Relaxed structures: P-6m2 TaN(10-10) on P63/mmc Ru(10-10)

4 cells of TaN(10-10) on 3 of Ru(10-10), with [1-213] along [0001]; the film is strained by +4.0% and −1.6% in the plane and −0.2% along its normal. The learned potential PET-MAD placed the film on the substrate, for up to three pairs of terminations. DFT then relaxed up to 6 Å on each side of the interface, with the rest of the substrate held and the rest of the film rigid, and the same atoms of each slab alone.

The strained slab of P-6m2 TaN(10-10) alone (20 N and 20 Ta atoms), relaxed in r2SCAN+rVV10:
40
Lattice="0 4.2669 0 -8.0975 0 0 0 0 24" pbc="T T F"
N -7.135 0.004 6.648
N -3.086 0.004 6.648
N -5.111 2.138 6.648
N -1.062 2.138 6.648
Ta -5.111 0.005 7.24
Ta -1.062 0.005 7.24
Ta -7.135 2.138 7.24
Ta -3.086 2.138 7.24
N -6.123 1.071 8.998
N -2.074 1.071 8.998
N -4.098 3.205 8.998
N -0.05 3.205 8.998
Ta -4.098 1.071 9.824
Ta -0.049 1.071 9.824
Ta -6.123 3.205 9.824
Ta -2.074 3.205 9.824
N -7.134 0.005 11.512
N -3.085 0.005 11.512
N -5.109 2.139 11.512
N -1.061 2.139 11.512
Ta -5.112 0.004 12.36
Ta -1.063 0.004 12.36
Ta -7.136 2.137 12.36
Ta -3.088 2.137 12.36
N -6.123 1.07 14.034
N -2.074 1.07 14.034
N -4.098 3.203 14.034
N -0.05 3.203 14.034
Ta -4.098 1.071 14.887
Ta -0.049 1.071 14.887
Ta -6.122 3.205 14.887
Ta -2.074 3.205 14.887
N -7.132 0.009 16.566
N -3.083 0.009 16.566
N -5.107 2.142 16.566
N -1.058 2.142 16.566
Ta -5.106 0.01 17.377
Ta -1.058 0.01 17.377
Ta -7.131 2.143 17.377
Ta -3.082 2.143 17.377
